Relaxed surfaces of Ca4As2O (I4/mmm)

Miller indices refer to the conventional cell with roughly a = 4.5 Å, c = 15.4 Å. A slab's termination, or an adsorbate's site, needn't be the most stable one. Unless it was free, the lattice is the bulk crystal's, which may come from another functional.

A (001) slab (4 As, 8 Ca and 2 O atoms), relaxed in r2SCAN+rVV10:
14
Lattice="4.5193 0 0 0 4.5193 0 0 0 27.9309" pbc="T T F"
Ca 0 0 7.591
As 2.26 2.26 7.99
O 0 0 10.045
Ca 2.26 0 10.104
Ca 0 2.26 10.104
As 2.26 2.26 12.23
Ca 0 0 12.764
Ca 2.26 2.26 15.166
As 0 0 15.701
Ca 2.26 0 17.827
Ca 0 2.26 17.827
O 2.26 2.26 17.886
As 0 0 19.941
Ca 2.26 2.26 20.34

A (110) slab (8 As, 16 Ca and 4 O atoms), relaxed in r2SCAN+rVV10:
28
Lattice="6.3912 0 0 -3.1956 7.6643 0 0 0 27.8024" pbc="T T F"
Ca 4.453 0 7.794
O 6.246 0 9.05
As 3.313 2.189 9.211
As 0.117 5.476 9.211
Ca 0.046 2.586 9.338
Ca 3.242 5.078 9.338
Ca 1.731 0 10.406
Ca 4.903 0 10.872
O 3.17 0 12.287
As 0.024 2.111 12.329
Ca 3.193 2.594 12.325
Ca -0.003 5.071 12.325
As 3.219 5.554 12.329
Ca 1.498 0 13.774
Ca 4.694 0 14.028
O 6.366 0 15.515
As 3.219 2.111 15.473
Ca -0.003 2.594 15.478
Ca 3.193 5.071 15.478
As 0.024 5.554 15.473
Ca 1.708 0 16.93
Ca 4.926 0 17.397
Ca 3.242 2.586 18.464
Ca 0.046 5.078 18.464
As 0.117 2.189 18.592
As 3.313 5.476 18.592
O 3.05 0 18.752
Ca 1.258 0 20.008

A (101) slab (8 As, 16 Ca and 4 O atoms), relaxed in r2SCAN+rVV10 with the first 14 atoms held:
28
Lattice="4.5193 0 0 -2.2596 7.9905 0 0 0 31.6174" pbc="T T F"
Ca 0 6.712 11.845
O 2.26 6.712 11.845
Ca 0 1.238 12.587
As 0 4.059 13.418
Ca 2.26 6.073 14.012
As 2.26 0.098 14.606
Ca 2.26 2.918 15.438
Ca 0 5.434 16.18
O 2.26 5.434 16.18
Ca 2.26 7.951 16.921
As 0 2.781 17.753
Ca 2.26 4.795 18.347
As 0 6.81 18.941
Ca 2.26 1.64 19.773
Ca 0 7.898 7.507
O -0.001 0.457 7.616
Ca 0.001 2.427 8.714
As -0.001 5.319 9.16
Ca 2.259 7.181 9.576
As 2.26 1.365 10.31
Ca 2.259 4.236 11.154
Ca 0 4.102 20.533
O 2.259 4.073 20.544
Ca 2.26 6.637 21.145
As -0.002 1.521 22.189
Ca 2.261 3.765 22.866
As 0.001 5.597 23.015
Ca 2.257 0.255 23.533

A (103) slab (16 As, 32 Ca and 8 O atoms), relaxed in r2SCAN+rVV10:
56
Lattice="9.0386 0 0 -2.2596 10.2321 0 0 0 28.5606" pbc="T T F"
Ca 0.014 1.666 7.623
Ca 4.52 4.566 8.127
Ca 0.013 4.973 8.102
As 6.9 3.087 8.75
As 2.151 3.082 8.774
Ca 6.639 0.004 9.117
O -0.009 0.221 9.173
Ca 0.132 10.222 9.177
O 4.525 0.174 9.504
As 4.509 6.99 9.571
As 0.009 7.166 9.653
Ca 6.74 8.646 10.652
Ca 2.299 8.595 10.777
Ca 0 1.841 11.024
Ca 4.517 1.81 11.023
Ca 2.253 5.231 10.991
Ca 6.79 5.268 10.971
As 2.229 0.093 12.274
As 6.809 0.071 12.256
O 6.777 7.241 12.547
O 2.262 7.239 12.624
Ca 4.528 7.249 12.589
Ca -0.008 7.305 12.593
As 0.001 4.15 12.896
As 4.519 4.146 12.895
Ca 6.774 9.239 14.23
Ca 2.265 2.242 14.33
Ca 6.772 2.275 14.286
Ca 2.245 5.731 14.294
Ca 6.794 5.751 14.267
Ca 2.266 9.207 14.274
As -0.001 7.332 15.665
As 4.52 7.336 15.666
O 6.777 4.243 15.936
Ca 0.008 4.177 15.967
O 2.262 4.241 16.014
Ca 4.511 4.233 15.971
As 0.03 1.157 16.287
As 4.49 1.179 16.305
Ca 0 9.641 17.536
Ca 4.522 9.672 17.538
Ca 2.249 6.214 17.59
Ca 6.786 6.251 17.57
Ca 6.739 2.887 17.783
Ca 2.298 2.836 17.909
As -0.009 4.316 18.908
As 4.529 4.492 18.989
O 6.773 1.075 19.056
O 2.269 1.029 19.387
Ca 4.659 1.246 19.444
Ca -0.132 1.26 19.383
As 2.138 8.395 19.811
As 6.887 8.4 19.787
Ca 4.519 6.916 20.433
Ca -0.013 6.509 20.459
Ca -0.014 9.816 20.937
